Relaxed crystal structures

CdSnSb2 (Pmc21), relaxed in r2SCAN+rVV10:
{"group": "Pmc2_1", "cell": {"a": 4.568, "b": 7.952, "c": 7.57}, "sites": [["Sn", "2a", 0, 0.1595, 0], ["Cd", "2b", 0.5, 0.6759, 0.0094], ["Sb", "2a", 0, 0.1721, 0.3737], ["Sb", "2b", 0.5, 0.6595, 0.3799]]}

AgIn3Sb2Te2 (P-4m2), no spin, relaxed in r2SCAN+rVV10:
{"group": "P-4m2", "cell": {"a": 4.578, "c": 13.013}, "sites": [["Ag", "1a", 0, 0, 0], ["Te", "2g", 0, 0.5, 0.1201], ["In", "2f", 0.5, 0.5, 0.2484], ["Sb", "2g", 0, 0.5, 0.6261], ["In", "1d", 0, 0, 0.5]]}

AuIn3Sb2Te2 (P-4m2), relaxed in r2SCAN+rVV10:
{"group": "P-4m2", "cell": {"a": 4.578, "c": 12.889}, "sites": [["Au", "1a", 0, 0, 0], ["Te", "2g", 0, 0.5, 0.115], ["In", "2f", 0.5, 0.5, 0.2457], ["Sb", "2g", 0, 0.5, 0.6277], ["In", "1d", 0, 0, 0.5]]}

AgIn3Sb2Te2 (Cm), relaxed in r2SCAN+rVV10:
{"group": "Cm", "cell": {"a": 17.062, "b": 4.578, "c": 7.938, "beta": 118.04}, "sites": [["Ag", "2a", 0, 0, 0.1667], ["In", "2a", 0.4944, 0, 0.6529], ["In", "2a", 0.7657, 0, 0.5942], ["In", "2a", 0.2537, 0, 0.0723], ["Te", "2a", 0.1873, 0, 0.3463], ["Te", "2a", 0.4402, 0, 0.2607], ["Sb", "2a", 0.6853, 0, 0.838], ["Sb", "2a", 0.9495, 0, 0.7888]]}
